Relaxed structures from a DFT study of Ruddlesden-Popper Ca3Hf2O7; (001) film at -2% biaxial strain

They can include metastable forms, forms that only their symmetry keeps from distorting, and reference structures, such as a clean host or a free molecule. Many lattices were held, and may come from another functional. Learned potentials proposed many of the starting structures, and made any amorphous part.

A crystal, started in the Ruddlesden–Popper n = 2 structure (Ca3Hf2O7), relaxed in PBEsol while clamped as a (001) film:
{"group": "Cmc2_1", "cell": {"a": 20.053, "b": 5.546, "c": 5.546}, "sites": [["Ca", "4a", 0, 0.2442, 0.4529], ["Ca", "8b", 0.1935, 0.2396, 0.548], ["Hf", "8b", 0.1007, 0.2508, 0.9997], ["O", "4a", 0, 0.3489, 0.0361], ["O", "8b", 0.0797, 0.06, 0.6884], ["O", "8b", 0.1206, 0.4414, 0.3064], ["O", "8b", 0.2004, 0.1592, 0.9607]]}

A crystal, started in the Ruddlesden–Popper n = 2 structure (Ca3Hf2O7), relaxed in r2SCAN+rVV10 while clamped as a (001) film:
{"group": "Cmc2_1", "cell": {"a": 20.097, "b": 5.548, "c": 5.548}, "sites": [["Ca", "4a", 0, 0.2437, 0.4527], ["Ca", "8b", 0.1934, 0.2405, 0.5471], ["Hf", "8b", 0.1005, 0.2509, 0.9994], ["O", "4a", 0, 0.3478, 0.0344], ["O", "8b", 0.0798, 0.0591, 0.6894], ["O", "8b", 0.12, 0.4417, 0.3059], ["O", "8b", 0.2003, 0.1613, 0.9625]]}

A crystal, started in the Ruddlesden–Popper n = 2 structure (Ca3Hf2O7), relaxed in LDA while clamped as a (001) film:
{"group": "Cmc2_1", "cell": {"a": 19.84, "b": 5.496, "c": 5.496}, "sites": [["Ca", "4a", 0, 0.2432, 0.4505], ["Ca", "8b", 0.1938, 0.2409, 0.55], ["Hf", "8b", 0.1007, 0.2507, 0.9997], ["O", "4a", 0, 0.3521, 0.0373], ["O", "8b", 0.0791, 0.0608, 0.6877], ["O", "8b", 0.1214, 0.441, 0.3068], ["O", "8b", 0.2007, 0.1563, 0.9598]]}
